Relaxed structures from a DFT study of H2 adsorbed on Si0.5Ge0.5(100)-(2×1), with one Cl on each dimer atom

They can include metastable forms and reference structures, such as a clean host or a free molecule. Learned potentials proposed many of the starting structures, and made any amorphous part.

A slab (Cl8Ge28H18Si28), relaxed in r2SCAN+rVV10 with the first 32 atoms held:
82
Lattice="11.0667 0 0 0 11.0667 0 0 0 28" pbc="T T F"
H 3.596 0.844 5.008
H 9.13 0.837 5.006
H 4.705 1.918 5.013
H 10.255 1.961 5.027
H 0.814 3.579 5.035
H 6.37 3.603 5.013
H 1.926 4.693 5.019
H 7.489 4.716 5.039
H 9.122 6.337 5.039
H 3.593 6.367 5
H 4.722 7.495 5.027
H 10.248 7.492 5.04
H 0.82 9.111 5.042
H 6.348 9.117 5.04
H 1.931 10.231 5.012
H 7.464 10.232 5.009
Ge 2.767 0 5.954
Ge 8.3 0 5.954
Si 0 2.767 5.954
Ge 5.533 2.767 5.954
Ge 2.767 5.533 5.954
Si 8.3 5.533 5.954
Si 0 8.3 5.954
Si 5.533 8.3 5.954
Si 1.383 1.383 7.337
Ge 6.917 1.383 7.337
Si 4.15 4.15 7.337
Ge 9.683 4.15 7.337
Si 1.383 6.917 7.337
Si 6.917 6.917 7.337
Ge 4.15 9.683 7.337
Ge 9.683 9.683 7.337
Si 2.725 2.804 8.667
Si 0.047 5.513 8.697
Ge 5.537 5.533 8.716
Ge 2.753 8.281 8.735
Si 8.258 8.301 8.682
Si 5.546 11.047 8.709
Ge 0.002 0.043 8.756
Ge 8.331 2.744 8.779
Ge 4.113 1.382 9.985
Ge 9.66 6.897 9.987
Si 1.365 4.126 10.12
Si 6.937 4.164 10.061
Si 1.4 9.702 10.059
Si 9.715 1.4 10.215
Ge 4.163 6.922 10.208
Ge 6.904 9.664 10.155
Ge 5.537 2.774 11.364
Si 8.28 5.54 11.375
Ge 11.054 8.321 11.364
Si 2.77 11.056 11.375
Si 0.034 2.766 11.564
Ge 2.729 5.491 11.588
Si 5.538 8.306 11.629
Ge 8.337 11.06 11.611
Si 1.434 1.296 12.822
Si 6.969 6.846 12.848
Si 4.104 9.767 12.846
Ge 6.832 1.415 12.922
Ge 4.219 4.098 12.93
Ge 9.654 4.227 12.862
Ge 1.295 6.963 12.917
Si 9.773 9.628 12.892
Si 5.015 0.446 14.126
Ge 3.27 2.182 14.109
Ge 7.76 3.322 14.13
Si 6.038 5.092 14.122
Si 10.55 6.035 14.146
Ge 8.815 7.78 14.087
Ge 2.248 8.879 14.091
Si 0.48 10.608 14.076
Cl 11.049 0.071 15.991
Cl 5.554 5.624 16.038
Cl 5.504 11.007 16.046
Cl 2.718 2.688 16.137
Cl 11.011 5.537 16.075
Cl 8.264 8.324 16.108
Cl 2.754 8.394 16.137
Cl 8.267 2.83 16.172
H 8.373 10.891 18.082
H 8.129 0.28 18.615

A slab (Cl8Ge28H18Si28), relaxed in r2SCAN+rVV10 with the first 32 atoms held:
82
Lattice="11.0667 0 0 0 11.0667 0 0 0 28" pbc="T T F"
H 3.596 0.844 5.008
H 9.13 0.837 5.006
H 4.705 1.918 5.013
H 10.255 1.961 5.027
H 0.814 3.579 5.035
H 6.37 3.603 5.013
H 1.926 4.693 5.019
H 7.489 4.716 5.039
H 9.122 6.337 5.039
H 3.593 6.367 5
H 4.722 7.495 5.027
H 10.248 7.492 5.04
H 0.82 9.111 5.042
H 6.348 9.117 5.04
H 1.931 10.231 5.012
H 7.464 10.232 5.009
Ge 2.767 0 5.954
Ge 8.3 0 5.954
Si 0 2.767 5.954
Ge 5.533 2.767 5.954
Ge 2.767 5.533 5.954
Si 8.3 5.533 5.954
Si 0 8.3 5.954
Si 5.533 8.3 5.954
Si 1.383 1.383 7.337
Ge 6.917 1.383 7.337
Si 4.15 4.15 7.337
Ge 9.683 4.15 7.337
Si 1.383 6.917 7.337
Si 6.917 6.917 7.337
Ge 4.15 9.683 7.337
Ge 9.683 9.683 7.337
Si 2.725 2.805 8.668
Si 0.047 5.514 8.697
Ge 5.537 5.533 8.717
Ge 2.753 8.281 8.735
Si 8.258 8.301 8.682
Si 5.546 11.048 8.71
Ge 0.001 0.044 8.757
Ge 8.331 2.743 8.78
Ge 4.114 1.383 9.986
Ge 9.659 6.897 9.987
Si 1.365 4.126 10.12
Si 6.937 4.163 10.061
Si 1.399 9.702 10.059
Si 9.714 1.4 10.216
Ge 4.163 6.922 10.208
Ge 6.904 9.665 10.156
Ge 5.537 2.774 11.367
Si 8.28 5.54 11.374
Ge 11.053 8.322 11.365
Si 2.768 11.056 11.375
Si 0.034 2.766 11.565
Ge 2.728 5.491 11.589
Si 5.537 8.307 11.629
Ge 8.337 11.06 11.613
Si 1.433 1.296 12.824
Si 6.969 6.846 12.846
Si 4.103 9.768 12.846
Ge 6.833 1.415 12.925
Ge 4.218 4.098 12.932
Ge 9.653 4.229 12.862
Ge 1.294 6.963 12.917
Si 9.772 9.628 12.895
Si 5.014 0.445 14.127
Ge 3.269 2.182 14.111
Ge 7.76 3.325 14.131
Si 6.037 5.095 14.123
Si 10.548 6.036 14.148
Ge 8.812 7.779 14.089
Ge 2.247 8.879 14.091
Si 0.48 10.607 14.079
Cl 11.05 0.067 15.995
Cl 5.555 5.628 16.039
Cl 5.498 10.999 16.047
Cl 2.718 2.686 16.14
Cl 11.012 5.539 16.076
Cl 8.25 8.313 16.109
Cl 2.756 8.393 16.137
Cl 8.271 2.845 16.176
H 5.404 8.335 17.998
H 5.503 8.297 18.733

A slab (Cl8Ge28H18Si28), relaxed in r2SCAN+rVV10 with the first 32 atoms held:
82
Lattice="11.0667 0 0 0 11.0667 0 0 0 28" pbc="T T F"
H 3.596 0.844 5.008
H 9.13 0.837 5.006
H 4.705 1.918 5.013
H 10.255 1.961 5.027
H 0.814 3.579 5.035
H 6.37 3.603 5.013
H 1.926 4.693 5.019
H 7.489 4.716 5.039
H 9.122 6.337 5.039
H 3.593 6.367 5
H 4.722 7.495 5.027
H 10.248 7.492 5.04
H 0.82 9.111 5.042
H 6.348 9.117 5.04
H 1.931 10.231 5.012
H 7.464 10.232 5.009
Ge 2.767 0 5.954
Ge 8.3 0 5.954
Si 0 2.767 5.954
Ge 5.533 2.767 5.954
Ge 2.767 5.533 5.954
Si 8.3 5.533 5.954
Si 0 8.3 5.954
Si 5.533 8.3 5.954
Si 1.383 1.383 7.337
Ge 6.917 1.383 7.337
Si 4.15 4.15 7.337
Ge 9.683 4.15 7.337
Si 1.383 6.917 7.337
Si 6.917 6.917 7.337
Ge 4.15 9.683 7.337
Ge 9.683 9.683 7.337
Si 2.725 2.804 8.668
Si 0.047 5.514 8.697
Ge 5.537 5.533 8.717
Ge 2.753 8.28 8.735
Si 8.258 8.301 8.682
Si 5.546 11.048 8.709
Ge 0.001 0.043 8.757
Ge 8.331 2.743 8.78
Ge 4.114 1.382 9.986
Ge 9.66 6.898 9.987
Si 1.366 4.126 10.12
Si 6.937 4.164 10.061
Si 1.4 9.701 10.059
Si 9.714 1.4 10.215
Ge 4.163 6.922 10.208
Ge 6.904 9.665 10.156
Ge 5.537 2.774 11.366
Si 8.28 5.541 11.374
Ge 11.054 8.321 11.365
Si 2.769 11.056 11.374
Si 0.034 2.766 11.564
Ge 2.729 5.492 11.589
Si 5.537 8.306 11.63
Ge 8.338 11.06 11.613
Si 1.434 1.296 12.822
Si 6.969 6.846 12.848
Si 4.103 9.768 12.846
Ge 6.833 1.415 12.925
Ge 4.219 4.098 12.932
Ge 9.654 4.228 12.86
Ge 1.295 6.964 12.917
Si 9.773 9.628 12.895
Si 5.014 0.446 14.127
Ge 3.269 2.182 14.11
Ge 7.761 3.325 14.129
Si 6.038 5.094 14.122
Si 10.55 6.035 14.147
Ge 8.814 7.779 14.089
Ge 2.247 8.879 14.092
Si 0.48 10.609 14.078
Cl 11.052 0.073 15.993
Cl 5.554 5.623 16.039
Cl 5.499 11.001 16.047
Cl 2.712 2.686 16.138
Cl 11.012 5.534 16.074
Cl 8.261 8.316 16.11
Cl 2.755 8.394 16.138
Cl 8.276 2.844 16.173
H 10.978 2.789 17.992
H 0.023 2.746 18.725

A slab (Cl8Ge28H18Si28), relaxed in r2SCAN+rVV10 with the first 32 atoms held:
82
Lattice="11.0667 0 0 0 11.0667 0 0 0 28" pbc="T T F"
H 3.596 0.844 5.008
H 9.13 0.837 5.006
H 4.705 1.918 5.013
H 10.255 1.961 5.027
H 0.814 3.579 5.035
H 6.37 3.603 5.013
H 1.926 4.693 5.019
H 7.489 4.716 5.039
H 9.122 6.337 5.039
H 3.593 6.367 5
H 4.722 7.495 5.027
H 10.248 7.492 5.04
H 0.82 9.111 5.042
H 6.348 9.117 5.04
H 1.931 10.231 5.012
H 7.464 10.232 5.009
Ge 2.767 0 5.954
Ge 8.3 0 5.954
Si 0 2.767 5.954
Ge 5.533 2.767 5.954
Ge 2.767 5.533 5.954
Si 8.3 5.533 5.954
Si 0 8.3 5.954
Si 5.533 8.3 5.954
Si 1.383 1.383 7.337
Ge 6.917 1.383 7.337
Si 4.15 4.15 7.337
Ge 9.683 4.15 7.337
Si 1.383 6.917 7.337
Si 6.917 6.917 7.337
Ge 4.15 9.683 7.337
Ge 9.683 9.683 7.337
Si 2.725 2.804 8.668
Si 0.046 5.514 8.697
Ge 5.537 5.533 8.717
Ge 2.753 8.28 8.735
Si 8.258 8.301 8.682
Si 5.546 11.047 8.709
Ge 0.001 0.043 8.756
Ge 8.331 2.743 8.78
Ge 4.114 1.382 9.986
Ge 9.66 6.897 9.987
Si 1.366 4.126 10.12
Si 6.937 4.164 10.061
Si 1.4 9.702 10.059
Si 9.715 1.4 10.215
Ge 4.164 6.922 10.208
Ge 6.905 9.665 10.156
Ge 5.537 2.773 11.366
Si 8.281 5.54 11.375
Ge 11.054 8.321 11.365
Si 2.769 11.056 11.374
Si 0.034 2.765 11.564
Ge 2.729 5.491 11.588
Si 5.538 8.306 11.629
Ge 8.338 11.06 11.613
Si 1.434 1.295 12.822
Si 6.97 6.846 12.847
Si 4.104 9.767 12.845
Ge 6.834 1.415 12.925
Ge 4.219 4.098 12.93
Ge 9.654 4.227 12.861
Ge 1.296 6.963 12.916
Si 9.773 9.627 12.895
Si 5.016 0.445 14.125
Ge 3.27 2.181 14.109
Ge 7.761 3.324 14.131
Si 6.037 5.094 14.122
Si 10.552 6.033 14.146
Ge 8.816 7.777 14.089
Ge 2.248 8.879 14.091
Si 0.481 10.607 14.077
Cl 11.05 0.069 15.992
Cl 5.545 5.623 16.036
Cl 5.5 11 16.045
Cl 2.715 2.679 16.138
Cl 11.021 5.532 16.072
Cl 8.26 8.311 16.11
Cl 2.758 8.401 16.138
Cl 8.272 2.845 16.176
H 2.585 5.845 18.2
H 2.922 5.187 18.271
